Relaxed structures from a DFT study of these cases:
- bis(tert-butylimido)bis(dimethylamido)molybdenum adsorbed on a full inhibitor layer of 3-hexyne (bound by hexyne → C6H9* + ½ H2; 2.8 per nm²) on bare TiN(100)
- the reaction Mo(NtBu)2(NMe2)2 → Mo(NtBu)2(NMe2)* + NMe2* (Mo(NtBu)2(NMe2)2 = bis(tert-butylimido)bis(dimethylamido)molybdenum) at a full inhibitor layer of 3-hexyne (bound by hexyne → C6H9* + ½ H2; 2.8 per nm²) on bare TiN(100)
- bis(tert-butylimido)bis(dimethylamido)molybdenum adsorbed on a full inhibitor layer of 3-hexyne (bound by hexyne → C6H9* + ½ H2; 2.8 per nm²), less one molecule per cell, on bare TiN(100)
- the reaction Mo(NtBu)2(NMe2)2 → Mo(NtBu)2(NMe2)* + NMe2* (Mo(NtBu)2(NMe2)2 = bis(tert-butylimido)bis(dimethylamido)molybdenum) at a full inhibitor layer of 3-hexyne (bound by hexyne → C6H9* + ½ H2; 2.8 per nm²), less one molecule per cell, on bare TiN(100)

They can include metastable forms and reference structures, such as a clean host or a free molecule. Learned potentials proposed many of the starting structures, and made any amorphous part.

A slab (C36H66MoN84Ti80), relaxed in r2SCAN+rVV10 with the first 80 atoms held:
267
Lattice="13.3585 0 0 0 13.3585 0 0 0 30" pbc="T T F"
N 0 0 6
N 6.679 0 6
Ti 4.676 0.668 6
Ti 11.355 0.668 6
N 2.672 1.336 6
N 9.351 1.336 6
Ti 0.668 2.004 6
Ti 7.347 2.004 6
N 5.343 2.672 6
N 12.023 2.672 6
Ti 3.34 3.34 6
Ti 10.019 3.34 6
N 1.336 4.008 6
N 8.015 4.008 6
Ti 6.011 4.676 6
Ti 12.691 4.676 6
N 4.008 5.343 6
N 10.687 5.343 6
Ti 2.004 6.011 6
Ti 8.683 6.011 6
N 0 6.679 6
N 6.679 6.679 6
Ti 4.676 7.347 6
Ti 11.355 7.347 6
N 2.672 8.015 6
N 9.351 8.015 6
Ti 0.668 8.683 6
Ti 7.347 8.683 6
N 5.343 9.351 6
N 12.023 9.351 6
Ti 3.34 10.019 6
Ti 10.019 10.019 6
N 1.336 10.687 6
N 8.015 10.687 6
Ti 6.011 11.355 6
Ti 12.691 11.355 6
N 4.008 12.023 6
N 10.687 12.023 6
Ti 2.004 12.691 6
Ti 8.683 12.691 6
Ti 0 0 8.112
Ti 6.679 0 8.112
N 4.676 0.668 8.112
N 11.355 0.668 8.112
Ti 2.672 1.336 8.112
Ti 9.351 1.336 8.112
N 0.668 2.004 8.112
N 7.347 2.004 8.112
Ti 5.343 2.672 8.112
Ti 12.023 2.672 8.112
N 3.34 3.34 8.112
N 10.019 3.34 8.112
Ti 1.336 4.008 8.112
Ti 8.015 4.008 8.112
N 6.011 4.676 8.112
N 12.691 4.676 8.112
Ti 4.008 5.343 8.112
Ti 10.687 5.343 8.112
N 2.004 6.011 8.112
N 8.683 6.011 8.112
Ti 0 6.679 8.112
Ti 6.679 6.679 8.112
N 4.676 7.347 8.112
N 11.355 7.347 8.112
Ti 2.672 8.015 8.112
Ti 9.351 8.015 8.112
N 0.668 8.683 8.112
N 7.347 8.683 8.112
Ti 5.343 9.351 8.112
Ti 12.023 9.351 8.112
N 3.34 10.019 8.112
N 10.019 10.019 8.112
Ti 1.336 10.687 8.112
Ti 8.015 10.687 8.112
N 6.011 11.355 8.112
N 12.691 11.355 8.112
Ti 4.008 12.023 8.112
Ti 10.687 12.023 8.112
N 2.004 12.691 8.112
N 8.683 12.691 8.112
N 6.675 0.001 10.245
N 13.35 0.004 10.238
Ti 4.697 0.659 10.223
Ti 11.331 0.691 10.243
N 2.672 1.333 10.242
Ti 0.648 2.011 10.223
Ti 7.37 1.988 10.23
N 5.349 2.672 10.237
N 12.023 2.667 10.249
Ti 10.044 3.34 10.248
Ti 3.349 3.364 10.219
N 1.333 4.01 10.238
N 8.018 4.006 10.247
Ti 5.989 4.695 10.22
Ti 12.666 4.663 10.214
N 4.005 5.352 10.242
Ti 2.024 6.009 10.235
Ti 8.691 6.009 10.248
N 0.009 6.686 10.239
Ti 4.691 7.342 10.239
Ti 11.354 7.328 10.23
N 2.675 8.017 10.245
N 9.347 8.013 10.247
Ti 0.677 8.726 10.218
Ti 7.327 8.681 10.234
N 12.014 9.35 10.237
Ti 3.34 10.022 10.234
Ti 9.994 10.026 10.237
Ti 12.716 11.347 10.215
Ti 6.037 11.35 10.24
N 4.015 12.021 10.242
N 10.684 12.027 10.248
Ti 1.992 12.655 10.218
Ti 8.652 12.692 10.232
N 9.351 1.334 10.258
N 10.685 5.343 10.258
N 6.687 6.675 10.259
N 5.337 9.353 10.253
N 1.342 10.688 10.256
N 8.014 10.679 10.256
Ti 0 0.002 12.223
Ti 2.674 1.343 12.217
Ti 5.342 2.676 12.224
Ti 1.338 4.008 12.228
Ti 8.029 4.014 12.248
Ti 0 6.685 12.233
Ti 2.674 8.024 12.238
Ti 9.354 8.01 12.247
Ti 12.025 9.358 12.223
Ti 4.01 12.021 12.23
Ti 10.673 12.025 12.237
N 7.338 2.032 12.314
N 6.016 4.646 12.294
N 12.723 4.691 12.274
Ti 6.66 6.642 12.346
N 4.673 7.366 12.327
N 7.354 8.651 12.315
N 3.34 10.027 12.344
N 6.003 11.375 12.331
N 12.668 11.363 12.329
N 8.684 12.664 12.319
Ti 6.669 0.015 12.401
N 4.658 0.674 12.36
N 11.362 0.66 12.365
Ti 9.331 1.326 12.371
N 0.685 1.995 12.352
Ti 12.025 2.671 12.392
N 3.334 3.332 12.376
N 10.004 3.334 12.366
Ti 3.987 5.347 12.414
Ti 10.72 5.33 12.385
N 1.993 6.019 12.37
N 8.696 6.008 12.369
N 11.361 7.361 12.355
N 0.665 8.683 12.357
Ti 5.359 9.339 12.398
N 10.028 10.016 12.362
Ti 7.991 10.674 12.378
N 2.005 12.703 12.352
Ti 1.334 10.694 12.563
H 8.444 4.803 14.527
N 1.194 10.781 14.51
C 6.705 0.231 14.638
C 4.102 5.542 14.621
H 13.232 6.186 14.589
C 12.229 2.847 14.656
H 8.898 8.38 14.725
C 5.387 9.436 14.667
H 12.975 9.407 14.684
H 11.193 0.073 14.84
C 7.889 0.651 14.829
C 9.214 0.949 14.804
C 11.699 3.983 14.83
C 11.258 5.277 14.788
C 6.565 9.861 14.84
C 7.862 10.297 14.791
H 9.871 12.249 14.809
C 5.328 5.82 14.862
C 6.661 5.998 14.901
H 11.899 7.344 14.924
H 2.867 12 14.877
H 13.034 0.892 14.982
H 9.516 1.974 15.02
H 3.299 9.534 14.981
H 9.961 9.776 14.995
H 7.997 11.349 15.05
H 1.591 2.479 15.058
H 7.007 3.873 15.059
C 12.284 6.346 15.135
H 7.051 6.996 15.108
H 2.299 4.603 15.231
C 7.558 4.811 15.179
H 10.272 5.474 15.221
C 8.977 9.36 15.222
C 0.042 10.27 15.21
C 10.192 13.219 15.209
H 4.734 0.59 15.312
H 12.604 11.028 15.325
C 1.909 11.731 15.329
H 5.193 12.262 15.259
H 2.292 6.331 15.359
H 4.036 8 15.369
C 12.928 1.845 15.516
C 2.925 5.449 15.537
C 4.177 9.083 15.458
H 1.343 12.669 15.47
C 5.56 13.26 15.534
C 0.961 2.31 15.937
H 7.967 4.821 16.197
H 12.556 6.319 16.195
H 0.307 9.921 16.218
H 8.95 9.132 16.294
H 2.116 11.325 16.329
H 10.255 13.096 16.297
H 12.326 1.63 16.406
H 0.909 3.242 16.5
H 1.45 1.557 16.562
H 10.191 2.917 16.856
C 4.227 9.48 16.93
C 3.261 5.346 17.019
H 4.42 10.55 17.041
C 5.894 13.291 17.022
H 3.879 4.466 17.216
H 6.277 0.913 17.31
H 3.822 6.225 17.347
H 6.663 12.549 17.253
H 3.279 9.249 17.424
H 0.295 8.067 17.472
H 5.02 8.945 17.453
H 12.307 4.085 17.557
H 2.356 5.275 17.628
H 5.014 13.072 17.631
H 6.126 7.069 17.727
C 9.924 2.755 17.902
H 8.835 2.758 17.982
H 7.135 9.439 17.955
Mo 9.844 6.852 18.071
H 12.367 10.19 18.149
H 10.294 1.774 18.212
N 9.985 5.121 18.327
H 7.095 5.728 18.351
N 8.055 7.592 18.388
H 0.251 6.654 18.535
C 6.856 6.782 18.494
C 0.273 7.746 18.516
C 12.054 3.876 18.6
N 11.202 7.851 18.567
C 7.803 8.987 18.7
H 8.737 9.55 18.708
C 10.531 3.865 18.766
H 12.488 2.913 18.882
H 1.19 8.086 19.005
H 12.494 4.656 19.225
C 12.396 8.31 19.226
C 12.417 9.843 19.183
H 6.383 6.906 19.478
H 13.329 10.233 19.642
H 7.324 9.089 19.684
H 11.556 10.246 19.719
C 10.16 3.658 20.238
H 9.076 3.656 20.357
H 10.556 2.707 20.601
H 12.348 6.736 20.713
C 12.37 7.827 20.681
H 10.57 4.467 20.845
H 11.478 8.201 21.185
H 13.254 8.179 21.218

A slab (C24H36N80Ti80), relaxed in r2SCAN+rVV10 with the first 80 atoms held:
220
Lattice="13.3585 0 0 0 13.3585 0 0 0 25" pbc="T T F"
N 0 0 6
N 6.679 0 6
Ti 4.676 0.668 6
Ti 11.355 0.668 6
N 2.672 1.336 6
N 9.351 1.336 6
Ti 0.668 2.004 6
Ti 7.347 2.004 6
N 5.343 2.672 6
N 12.023 2.672 6
Ti 3.34 3.34 6
Ti 10.019 3.34 6
N 1.336 4.008 6
N 8.015 4.008 6
Ti 6.011 4.676 6
Ti 12.691 4.676 6
N 4.008 5.343 6
N 10.687 5.343 6
Ti 2.004 6.011 6
Ti 8.683 6.011 6
N 0 6.679 6
N 6.679 6.679 6
Ti 4.676 7.347 6
Ti 11.355 7.347 6
N 2.672 8.015 6
N 9.351 8.015 6
Ti 0.668 8.683 6
Ti 7.347 8.683 6
N 5.343 9.351 6
N 12.023 9.351 6
Ti 3.34 10.019 6
Ti 10.019 10.019 6
N 1.336 10.687 6
N 8.015 10.687 6
Ti 6.011 11.355 6
Ti 12.691 11.355 6
N 4.008 12.023 6
N 10.687 12.023 6
Ti 2.004 12.691 6
Ti 8.683 12.691 6
Ti 0 0 8.112
Ti 6.679 0 8.112
N 4.676 0.668 8.112
N 11.355 0.668 8.112
Ti 2.672 1.336 8.112
Ti 9.351 1.336 8.112
N 0.668 2.004 8.112
N 7.347 2.004 8.112
Ti 5.343 2.672 8.112
Ti 12.023 2.672 8.112
N 3.34 3.34 8.112
N 10.019 3.34 8.112
Ti 1.336 4.008 8.112
Ti 8.015 4.008 8.112
N 6.011 4.676 8.112
N 12.691 4.676 8.112
Ti 4.008 5.343 8.112
Ti 10.687 5.343 8.112
N 2.004 6.011 8.112
N 8.683 6.011 8.112
Ti 0 6.679 8.112
Ti 6.679 6.679 8.112
N 4.676 7.347 8.112
N 11.355 7.347 8.112
Ti 2.672 8.015 8.112
Ti 9.351 8.015 8.112
N 0.668 8.683 8.112
N 7.347 8.683 8.112
Ti 5.343 9.351 8.112
Ti 12.023 9.351 8.112
N 3.34 10.019 8.112
N 10.019 10.019 8.112
Ti 1.336 10.687 8.112
Ti 8.015 10.687 8.112
N 6.011 11.355 8.112
N 12.691 11.355 8.112
Ti 4.008 12.023 8.112
Ti 10.687 12.023 8.112
N 2.004 12.691 8.112
N 8.683 12.691 8.112
N 6.679 0.001 10.245
N 13.35 0.004 10.241
Ti 4.698 0.656 10.221
Ti 11.334 0.693 10.243
N 2.673 1.34 10.239
Ti 0.643 2.01 10.226
Ti 7.368 1.988 10.23
N 5.349 2.672 10.238
N 12.023 2.67 10.25
Ti 10.044 3.336 10.248
Ti 3.346 3.358 10.222
N 1.333 4.009 10.24
N 8.019 4.006 10.247
Ti 5.989 4.696 10.219
Ti 12.668 4.667 10.217
N 4.004 5.348 10.243
Ti 2.027 6.007 10.232
Ti 8.69 6.009 10.247
N 0.007 6.678 10.235
Ti 4.689 7.337 10.236
Ti 11.353 7.331 10.226
N 2.675 8.017 10.244
N 9.344 8.014 10.246
Ti 0.666 8.692 10.216
Ti 7.319 8.682 10.235
N 5.343 9.352 10.246
N 12.014 9.351 10.237
Ti 3.369 10.012 10.228
Ti 9.996 10.023 10.236
N 1.343 10.687 10.238
Ti 6.037 11.357 10.238
Ti 12.688 11.36 10.22
N 4.014 12.021 10.242
N 10.679 12.028 10.247
Ti 2.001 12.69 10.217
Ti 8.661 12.692 10.237
N 9.351 1.334 10.259
N 10.684 5.342 10.257
N 6.686 6.675 10.258
N 8.014 10.679 10.258
Ti 0.003 0 12.232
Ti 2.672 1.334 12.222
Ti 5.341 2.677 12.224
Ti 1.336 4.009 12.23
Ti 8.028 4.014 12.244
Ti 0.005 6.695 12.23
Ti 2.673 8.021 12.236
Ti 9.353 8.01 12.241
Ti 12.026 9.356 12.223
Ti 1.335 10.69 12.228
Ti 4.008 12.023 12.234
Ti 10.685 12.021 12.243
N 7.339 2.032 12.317
N 6.015 4.647 12.296
N 12.719 4.694 12.282
Ti 6.659 6.647 12.343
N 4.671 7.367 12.319
N 7.356 8.652 12.315
N 6.003 11.377 12.327
N 8.685 12.664 12.32
Ti 6.671 0.015 12.393
N 4.659 0.675 12.356
N 11.362 0.661 12.366
Ti 9.33 1.328 12.372
N 0.682 1.998 12.359
Ti 12.024 2.67 12.398
N 3.334 3.332 12.379
N 10.004 3.336 12.366
Ti 3.986 5.348 12.41
Ti 10.721 5.332 12.363
N 1.992 6.018 12.371
N 8.693 6.009 12.369
N 11.36 7.361 12.354
N 0.668 8.69 12.386
Ti 5.341 9.349 12.394
N 3.327 10.026 12.37
N 10.028 10.013 12.367
Ti 7.994 10.669 12.369
N 12.689 11.357 12.388
N 2.003 12.693 12.389
C 6.685 0.216 14.638
H 8.453 4.885 14.573
C 4.088 5.557 14.624
C 5.414 9.454 14.637
C 12.189 2.873 14.652
H 13.238 6.168 14.66
C 7.865 0.635 14.84
C 9.19 0.945 14.822
H 8.899 8.355 14.798
C 6.597 9.865 14.835
C 7.892 10.281 14.83
H 9.869 12.254 14.764
H 11.177 0.089 14.857
C 11.672 4.015 14.861
C 11.254 5.309 14.857
C 5.308 5.861 14.856
C 6.64 6.05 14.888
H 11.934 7.374 14.872
H 13.013 0.928 15.003
H 7.004 3.926 14.996
H 9.978 9.738 15.048
H 9.487 1.969 15.055
H 1.536 2.543 15.142
H 7.02 7.05 15.094
H 3.751 8.245 15.135
H 8.041 11.339 15.053
H 5.121 12.252 15.15
H 2.245 4.643 15.159
C 7.537 4.864 15.179
H 10.25 5.519 15.222
C 12.284 6.383 15.168
C 10.175 13.211 15.205
H 4.723 0.587 15.324
C 8.991 9.338 15.284
H 3.513 9.958 15.393
C 12.873 1.876 15.537
H 2.343 6.338 15.512
C 4.246 9.149 15.512
C 5.522 13.213 15.499
C 2.925 5.406 15.55
C 0.884 2.363 16.002
H 7.871 4.839 16.222
H 12.531 6.419 16.235
H 10.223 13.048 16.288
H 12.247 1.648 16.405
H 8.953 9.144 16.362
H 1.366 1.62 16.641
H 0.797 3.297 16.558
H 3.833 4.131 17.045
C 3.3 5.083 16.992
C 4.6 8.965 16.985
C 5.844 13.122 16.987
H 5.296 8.132 17.103
H 6.599 12.353 17.164
H 6.239 0.712 17.354
H 3.957 5.855 17.398
H 5.079 9.864 17.378
H 2.416 5.015 17.631
H 3.71 8.757 17.583
H 4.955 12.869 17.569

A slab (C36H66MoN84Ti80, net moment 1 μB), relaxed in r2SCAN+rVV10 with the first 80 atoms held:
267
Lattice="13.3585 0 0 0 13.3585 0 0 0 30" pbc="T T F"
N 0 0 6
N 6.679 0 6
Ti 4.676 0.668 6
Ti 11.355 0.668 6
N 2.672 1.336 6
N 9.351 1.336 6
Ti 0.668 2.004 6
Ti 7.347 2.004 6
N 5.343 2.672 6
N 12.023 2.672 6
Ti 3.34 3.34 6
Ti 10.019 3.34 6
N 1.336 4.008 6
N 8.015 4.008 6
Ti 6.011 4.676 6
Ti 12.691 4.676 6
N 4.008 5.343 6
N 10.687 5.343 6
Ti 2.004 6.011 6
Ti 8.683 6.011 6
N 0 6.679 6
N 6.679 6.679 6
Ti 4.676 7.347 6
Ti 11.355 7.347 6
N 2.672 8.015 6
N 9.351 8.015 6
Ti 0.668 8.683 6
Ti 7.347 8.683 6
N 5.343 9.351 6
N 12.023 9.351 6
Ti 3.34 10.019 6
Ti 10.019 10.019 6
N 1.336 10.687 6
N 8.015 10.687 6
Ti 6.011 11.355 6
Ti 12.691 11.355 6
N 4.008 12.023 6
N 10.687 12.023 6
Ti 2.004 12.691 6
Ti 8.683 12.691 6
Ti 0 0 8.112
Ti 6.679 0 8.112
N 4.676 0.668 8.112
N 11.355 0.668 8.112
Ti 2.672 1.336 8.112
Ti 9.351 1.336 8.112
N 0.668 2.004 8.112
N 7.347 2.004 8.112
Ti 5.343 2.672 8.112
Ti 12.023 2.672 8.112
N 3.34 3.34 8.112
N 10.019 3.34 8.112
Ti 1.336 4.008 8.112
Ti 8.015 4.008 8.112
N 6.011 4.676 8.112
N 12.691 4.676 8.112
Ti 4.008 5.343 8.112
Ti 10.687 5.343 8.112
N 2.004 6.011 8.112
N 8.683 6.011 8.112
Ti 0 6.679 8.112
Ti 6.679 6.679 8.112
N 4.676 7.347 8.112
N 11.355 7.347 8.112
Ti 2.672 8.015 8.112
Ti 9.351 8.015 8.112
N 0.668 8.683 8.112
N 7.347 8.683 8.112
Ti 5.343 9.351 8.112
Ti 12.023 9.351 8.112
N 3.34 10.019 8.112
N 10.019 10.019 8.112
Ti 1.336 10.687 8.112
Ti 8.015 10.687 8.112
N 6.011 11.355 8.112
N 12.691 11.355 8.112
Ti 4.008 12.023 8.112
Ti 10.687 12.023 8.112
N 2.004 12.691 8.112
N 8.683 12.691 8.112
N 6.675 0 10.245
N 13.35 0.004 10.238
Ti 4.697 0.659 10.223
Ti 11.331 0.691 10.243
N 2.672 1.333 10.241
Ti 0.648 2.011 10.224
Ti 7.369 1.988 10.23
N 5.349 2.672 10.237
N 12.024 2.666 10.248
Ti 10.045 3.34 10.249
Ti 3.349 3.364 10.219
N 1.333 4.01 10.238
N 8.019 4.006 10.246
Ti 5.989 4.695 10.22
Ti 12.666 4.662 10.214
N 4.005 5.352 10.242
Ti 2.024 6.009 10.235
Ti 8.691 6.009 10.248
N 0.009 6.686 10.238
Ti 4.69 7.342 10.24
Ti 11.354 7.329 10.23
N 2.675 8.017 10.245
N 9.347 8.013 10.246
Ti 0.677 8.725 10.218
Ti 7.327 8.682 10.234
N 12.014 9.35 10.236
Ti 3.34 10.021 10.234
Ti 9.994 10.026 10.237
Ti 12.717 11.347 10.215
Ti 6.037 11.351 10.241
N 4.015 12.021 10.242
N 10.684 12.027 10.248
Ti 1.992 12.655 10.218
Ti 8.652 12.692 10.232
N 9.351 1.334 10.257
N 10.685 5.343 10.256
N 6.687 6.675 10.258
N 5.337 9.353 10.253
N 1.342 10.688 10.257
N 8.014 10.679 10.256
Ti 0.001 0.001 12.222
Ti 2.674 1.343 12.216
Ti 5.342 2.676 12.224
Ti 1.338 4.008 12.227
Ti 8.029 4.013 12.245
Ti 0.001 6.685 12.23
Ti 2.675 8.024 12.238
Ti 9.354 8.01 12.244
Ti 12.025 9.358 12.221
Ti 4.011 12.021 12.23
Ti 10.674 12.025 12.236
N 7.339 2.033 12.314
N 6.016 4.647 12.296
N 12.722 4.692 12.278
Ti 6.66 6.643 12.339
N 4.673 7.366 12.328
N 7.355 8.651 12.317
N 3.34 10.027 12.345
N 6.003 11.375 12.333
N 12.669 11.362 12.331
N 8.684 12.665 12.32
Ti 6.668 0.016 12.398
N 4.657 0.674 12.361
N 11.362 0.659 12.367
Ti 9.332 1.327 12.366
N 0.685 1.996 12.354
Ti 12.026 2.67 12.387
N 3.334 3.332 12.378
N 10.005 3.334 12.367
Ti 3.987 5.348 12.41
Ti 10.719 5.33 12.375
N 1.992 6.019 12.371
N 8.695 6.008 12.371
N 11.362 7.36 12.357
N 0.665 8.683 12.358
Ti 5.359 9.339 12.395
N 10.029 10.016 12.365
Ti 7.992 10.674 12.376
N 2.005 12.703 12.353
Ti 1.335 10.692 12.559
H 8.44 4.807 14.534
N 1.197 10.775 14.513
C 6.706 0.239 14.638
C 4.106 5.54 14.623
H 13.213 6.183 14.615
C 12.231 2.842 14.66
C 5.391 9.438 14.669
H 12.973 9.406 14.689
H 11.192 0.083 14.842
C 7.89 0.659 14.833
C 9.213 0.957 14.813
C 11.695 3.974 14.839
C 11.247 5.265 14.799
H 8.905 8.39 14.757
C 6.568 9.863 14.846
C 7.863 10.302 14.799
H 9.871 12.259 14.817
C 5.33 5.819 14.87
C 6.66 6.001 14.919
H 11.878 7.338 14.927
H 2.877 11.983 14.884
H 13.042 0.888 14.973
H 9.519 1.986 15.007
H 3.302 9.532 14.98
H 9.964 9.793 15.001
H 7.995 11.359 15.04
H 1.594 2.471 15.061
H 7.013 3.88 15.089
H 7.051 7.005 15.096
H 2.31 4.586 15.227
C 7.562 4.819 15.198
H 10.25 5.451 15.202
C 12.262 6.342 15.152
C 8.984 9.378 15.241
C 0.043 10.271 15.211
C 10.194 13.228 15.216
H 4.733 0.585 15.312
H 12.605 11.031 15.322
C 1.913 11.723 15.33
H 5.203 12.261 15.261
H 2.289 6.314 15.362
H 4.04 8 15.369
C 12.932 1.837 15.514
C 2.928 5.436 15.537
C 4.18 9.083 15.458
H 1.354 12.667 15.464
C 5.564 13.261 15.535
C 0.964 2.302 15.939
H 7.98 4.834 16.212
H 12.527 6.322 16.216
H 0.305 9.927 16.222
H 8.963 9.173 16.318
H 2.11 11.32 16.334
H 10.262 13.106 16.304
H 12.33 1.612 16.402
H 0.909 3.235 16.502
H 1.45 1.549 16.565
H 10.193 2.932 16.868
C 4.227 9.481 16.93
C 3.263 5.329 17.02
H 4.418 10.551 17.041
C 5.897 13.295 17.023
H 3.882 4.45 17.215
H 6.272 0.922 17.31
H 6.673 12.561 17.254
H 3.821 6.209 17.35
H 3.279 9.248 17.423
H 0.293 8.078 17.496
H 5.02 8.947 17.456
H 12.315 4.081 17.577
H 2.357 5.254 17.628
H 5.019 13.069 17.632
H 6.135 7.07 17.723
C 9.925 2.766 17.913
H 7.135 9.431 17.943
H 8.837 2.774 17.995
Mo 9.849 6.861 18.131
H 10.29 1.782 18.216
H 12.384 10.204 18.176
N 10.003 5.128 18.365
H 7.09 5.729 18.364
N 8.053 7.593 18.413
C 6.85 6.782 18.502
C 0.279 7.758 18.539
C 12.063 3.867 18.618
H 0.256 6.667 18.561
N 11.208 7.866 18.617
C 7.792 8.993 18.706
H 8.723 9.559 18.72
C 10.541 3.863 18.788
H 12.492 2.9 18.893
H 1.2 8.098 19.02
H 12.508 4.64 19.248
C 12.433 9.86 19.21
C 12.41 8.327 19.261
H 6.362 6.909 19.478
H 7.298 9.105 19.68
H 13.346 10.249 19.666
H 11.574 10.266 19.747
C 10.17 3.643 20.258
H 9.085 3.644 20.378
H 10.561 2.686 20.612
C 12.399 7.85 20.717
H 12.38 6.76 20.754
H 10.585 4.443 20.874
H 11.512 8.226 21.23
H 13.287 8.206 21.244
